Relaxed structures: P-3m1 Ge2Sb2Te5(0001) on Pmn21 Ag3PS4(010)

6 cells of Ge2Sb2Te5(0001) on 2 of Ag3PS4(010), with [1-100] along [100]; the film is strained by +2.8% and +1.9% in the plane and −2.2% along its normal. The learned potential PET-MAD placed the film on the substrate, for up to three pairs of terminations. DFT then relaxed up to 6 Å on each side of the interface, with the rest of the substrate held and the rest of the film rigid, and the same atoms of each slab alone.

The interface (48 Ag, 24 Ge, 16 P, 64 S, 24 Sb and 60 Te atoms), relaxed in r2SCAN+rVV10:
236
Lattice="0 7.5571 0 -12.9774 0 0 0 0 76.8" pbc="T T F"
S -6.92 2.116 8.826
S -0.432 2.116 8.826
S -6.921 5.45 8.833
S -0.432 5.45 8.833
Ag -9.123 1.743 9.805
Ag -2.635 1.743 9.805
Ag -9.127 5.804 9.816
Ag -2.638 5.804 9.816
P -12.803 3.782 9.869
S -10.75 3.775 9.869
P -6.315 3.782 9.869
S -4.261 3.775 9.869
Ag -6.659 0.006 10.288
Ag -0.17 0.006 10.288
S -10.489 0 10.878
S -4 0 10.878
S -7.201 3.778 11.763
S -0.712 3.778 11.763
Ag -9.858 3.776 12.264
Ag -3.369 3.776 12.264
P -9.559 0 12.724
P -3.07 0 12.724
S -7.51 7.554 12.702
S -1.022 7.554 12.702
Ag -12.65 2.185 13.375
Ag -6.161 2.185 13.375
Ag -12.65 5.371 13.376
Ag -6.161 5.371 13.376
S -10.201 1.675 13.733
S -3.712 1.675 13.733
S -10.201 5.882 13.733
S -3.712 5.882 13.733
S -6.957 2.103 15.861
S -0.468 2.103 15.861
S -6.957 5.454 15.861
S -0.468 5.454 15.861
Ag -9.396 1.687 16.179
Ag -2.907 1.687 16.179
Ag -9.396 5.87 16.179
Ag -2.907 5.87 16.179
P -12.811 3.778 16.886
S -10.771 3.778 16.903
P -6.322 3.778 16.886
S -4.282 3.778 16.903
Ag -6.51 0 17.221
Ag -0.021 0 17.221
S -10.432 0 17.701
S -3.943 0 17.701
S -7.188 3.778 18.748
S -0.699 3.778 18.748
Ag -9.754 3.778 19.227
Ag -3.265 3.778 19.227
S -7.527 0 19.546
S -1.038 0 19.546
P -9.566 0 19.563
P -3.078 0 19.563
Ag -12.64 2.092 20.269
Ag -6.152 2.092 20.269
Ag -12.64 5.465 20.269
Ag -6.152 5.465 20.269
S -10.201 1.675 20.587
S -3.712 1.675 20.587
S -10.201 5.882 20.587
S -3.712 5.882 20.587
S -6.957 2.103 22.716
S -0.468 2.103 22.716
S -6.957 5.454 22.716
S -0.468 5.454 22.716
Ag -9.396 1.687 23.034
Ag -2.907 1.687 23.034
Ag -9.396 5.87 23.034
Ag -2.907 5.87 23.034
P -12.811 3.778 23.74
P -6.322 3.778 23.74
S -10.771 3.778 23.758
S -4.282 3.778 23.758
Ag -6.51 0 24.076
Ag -0.021 0 24.076
S -10.432 0 24.556
S -3.943 0 24.556
S -7.188 3.778 25.602
S -0.699 3.778 25.602
Ag -9.754 3.778 26.082
Ag -3.265 3.778 26.082
P -9.566 0 26.418
S -7.527 0 26.4
P -3.078 0 26.418
S -1.038 0 26.4
Ag -12.64 2.092 27.124
Ag -6.152 2.092 27.124
Ag -12.64 5.465 27.124
Ag -6.152 5.465 27.124
S -10.201 1.675 27.442
S -3.712 1.675 27.442
S -10.201 5.882 27.442
S -3.712 5.882 27.442
S -6.957 2.103 29.57
S -0.468 2.103 29.57
S -6.957 5.454 29.57
S -0.468 5.454 29.57
Ag -9.399 1.631 29.901
Ag -2.907 1.657 29.899
Ag -9.393 5.923 29.908
Ag -2.911 5.932 29.906
P -12.803 3.78 30.59
S -10.758 3.778 30.599
P -6.326 3.774 30.604
S -4.281 3.789 30.569
Ag -0.079 0.005 30.964
Ag -6.615 7.542 30.975
S -3.992 0.024 31.417
S -10.428 0 31.473
S -0.732 3.79 32.447
S -7.209 3.77 32.466
Ag -3.371 3.753 32.926
Ag -9.831 3.785 32.982
S -1.055 7.482 33.307
P -3.122 7.555 33.292
P -9.543 0.049 33.352
S -7.484 0.219 33.355
Ag -12.508 1.931 33.59
Ag -12.346 5.507 33.607
Ag -6.072 5.692 33.583
S -3.629 1.697 34.339
Ag -6.071 2.338 34.289
S -3.718 5.851 34.287
S -10.21 1.703 34.388
S -10.076 5.901 34.394
Te -6.402 3.66 36.902
Te -2.036 3.78 37.041
Te -12.901 7.544 37.049
Te -8.506 0.007 37.13
Te -10.783 3.791 37.094
Te -4.289 7.553 37.181
Sb -10.741 1.377 38.746
Sb -6.41 1.364 38.732
Sb -2.077 1.393 38.745
Sb -12.918 5.149 38.699
Sb -8.596 5.164 38.747
Sb -4.222 5.145 38.758
Te -12.883 2.511 40.721
Te -8.602 2.525 40.739
Te -4.21 2.519 40.744
Te -10.685 6.282 40.682
Te -6.402 6.28 40.708
Te -2.124 6.281 40.693
Ge -12.897 0.198 42.373
Ge -8.571 0.198 42.373
Ge -4.245 0.198 42.373
Ge -10.734 3.976 42.373
Ge -6.408 3.976 42.373
Ge -2.082 3.976 42.373
Te -10.73 1.259 44.066
Te -6.404 1.259 44.066
Te -2.078 1.259 44.066
Te -12.893 5.037 44.066
Te -8.567 5.037 44.066
Te -4.241 5.037 44.066
Ge -12.896 2.719 45.761
Ge -8.57 2.719 45.761
Ge -4.244 2.719 45.761
Ge -10.733 6.497 45.761
Ge -6.407 6.497 45.761
Ge -2.081 6.497 45.761
Te -12.893 0.028 47.393
Te -8.567 0.028 47.393
Te -4.241 0.028 47.393
Te -10.73 3.806 47.393
Te -6.404 3.806 47.393
Te -2.078 3.806 47.393
Sb -10.732 1.416 49.38
Sb -6.406 1.416 49.38
Sb -2.081 1.416 49.38
Sb -12.895 5.194 49.38
Sb -8.569 5.194 49.38
Sb -4.244 5.194 49.38
Te -12.893 2.572 51.036
Te -8.567 2.572 51.036
Te -4.241 2.572 51.036
Te -10.73 6.35 51.036
Te -6.404 6.35 51.036
Te -2.078 6.35 51.036
Te -12.894 0.034 54.042
Te -8.568 0.034 54.042
Te -4.243 0.034 54.042
Te -10.731 3.812 54.042
Te -6.405 3.812 54.042
Te -2.08 3.812 54.042
Sb -10.735 1.393 55.702
Sb -6.409 1.393 55.702
Sb -2.084 1.393 55.702
Sb -12.898 5.172 55.702
Sb -8.572 5.172 55.702
Sb -4.247 5.172 55.702
Te -12.893 2.547 57.683
Te -8.568 2.547 57.683
Te -4.242 2.547 57.683
Te -10.731 6.325 57.683
Te -6.405 6.325 57.683
Te -2.079 6.325 57.683
Ge -12.897 0.198 59.314
Ge -8.571 0.198 59.314
Ge -4.245 0.198 59.314
Ge -10.734 3.976 59.314
Ge -6.408 3.976 59.314
Ge -2.082 3.976 59.314
Te -10.73 1.259 61.007
Te -6.404 1.259 61.007
Te -2.078 1.259 61.007
Te -12.893 5.037 61.007
Te -8.567 5.037 61.007
Te -4.241 5.037 61.007
Ge -12.896 2.719 62.702
Ge -8.57 2.719 62.702
Ge -4.244 2.719 62.702
Ge -10.733 6.497 62.702
Ge -6.407 6.497 62.702
Ge -2.081 6.497 62.702
Te -12.891 0.016 64.347
Te -8.565 0.016 64.347
Te -4.24 0.016 64.347
Te -10.728 3.795 64.347
Te -6.402 3.795 64.347
Te -2.077 3.795 64.347
Sb -10.725 1.413 66.325
Sb -6.399 1.413 66.325
Sb -2.073 1.413 66.325
Sb -12.888 5.192 66.325
Sb -8.562 5.192 66.325
Sb -4.236 5.192 66.325
Te -12.887 2.559 67.989
Te -8.562 2.559 67.989
Te -4.236 2.559 67.989
Te -10.725 6.337 67.989
Te -6.399 6.337 67.989
Te -2.073 6.337 67.989

The strained slab of P-3m1 Ge2Sb2Te5(0001) alone (24 Ge, 24 Sb and 60 Te atoms), relaxed in r2SCAN+rVV10:
108
Lattice="0 7.5571 0 -12.9774 0 0 0 0 44.8" pbc="T T F"
Te -8.562 7.539 6.95
Te -10.723 3.762 6.952
Te -6.4 3.758 6.951
Te -2.074 3.762 6.95
Te -12.888 7.54 6.952
Te -4.235 7.541 6.951
Sb -10.73 1.36 8.611
Sb -6.405 1.356 8.612
Sb -2.078 1.36 8.612
Sb -12.893 5.137 8.611
Sb -8.566 5.139 8.612
Sb -4.243 5.138 8.612
Te -12.886 2.52 10.581
Te -8.561 2.521 10.581
Te -4.235 2.519 10.58
Te -10.727 6.299 10.58
Te -6.4 6.299 10.584
Te -2.075 6.298 10.581
Ge -12.891 0.2 12.234
Ge -8.565 0.2 12.234
Ge -4.24 0.2 12.234
Ge -10.728 3.979 12.234
Ge -6.402 3.979 12.234
Ge -2.077 3.979 12.234
Te -10.724 1.261 13.927
Te -6.398 1.261 13.927
Te -2.073 1.261 13.927
Te -12.887 5.04 13.927
Te -8.561 5.04 13.927
Te -4.236 5.04 13.927
Ge -12.89 2.721 15.623
Ge -8.565 2.721 15.623
Ge -4.239 2.721 15.623
Ge -10.727 6.5 15.623
Ge -6.402 6.5 15.623
Ge -2.076 6.5 15.623
Te -12.887 0.03 17.254
Te -8.561 0.03 17.254
Te -4.235 0.03 17.254
Te -10.724 3.809 17.254
Te -6.398 3.809 17.254
Te -2.072 3.809 17.254
Sb -10.727 1.418 19.241
Sb -6.401 1.418 19.241
Sb -2.075 1.418 19.241
Sb -12.889 5.197 19.241
Sb -8.564 5.197 19.241
Sb -4.238 5.197 19.241
Te -12.887 2.574 20.897
Te -8.561 2.574 20.897
Te -4.236 2.574 20.897
Te -10.724 6.353 20.897
Te -6.399 6.353 20.897
Te -2.073 6.353 20.897
Te -12.889 0.036 23.904
Te -8.563 0.036 23.904
Te -4.237 0.036 23.904
Te -10.726 3.815 23.904
Te -6.4 3.815 23.904
Te -2.074 3.815 23.904
Sb -10.73 1.396 25.563
Sb -6.404 1.396 25.563
Sb -2.078 1.396 25.563
Sb -12.893 5.174 25.563
Sb -8.567 5.174 25.563
Sb -4.241 5.174 25.563
Te -12.888 2.549 27.544
Te -8.562 2.549 27.544
Te -4.236 2.549 27.544
Te -10.725 6.328 27.544
Te -6.399 6.328 27.544
Te -2.073 6.328 27.544
Ge -12.891 0.2 29.175
Ge -8.565 0.2 29.175
Ge -4.24 0.2 29.175
Ge -10.728 3.979 29.175
Ge -6.402 3.979 29.175
Ge -2.077 3.979 29.175
Te -10.724 1.261 30.868
Te -6.398 1.261 30.868
Te -2.073 1.261 30.868
Te -12.887 5.04 30.868
Te -8.561 5.04 30.868
Te -4.236 5.04 30.868
Ge -12.89 2.721 32.564
Ge -8.565 2.721 32.564
Ge -4.239 2.721 32.564
Ge -10.727 6.5 32.564
Ge -6.402 6.5 32.564
Ge -2.076 6.5 32.564
Te -12.886 0.019 34.209
Te -8.56 0.019 34.209
Te -4.234 0.019 34.209
Te -10.723 3.797 34.209
Te -6.397 3.797 34.209
Te -2.071 3.797 34.209
Sb -10.719 1.416 36.187
Sb -6.394 1.416 36.187
Sb -2.068 1.416 36.187
Sb -12.882 5.194 36.187
Sb -8.556 5.194 36.187
Sb -4.231 5.194 36.187
Te -12.882 2.561 37.85
Te -8.556 2.561 37.85
Te -4.23 2.561 37.85
Te -10.719 6.34 37.85
Te -6.393 6.34 37.85
Te -2.067 6.34 37.85
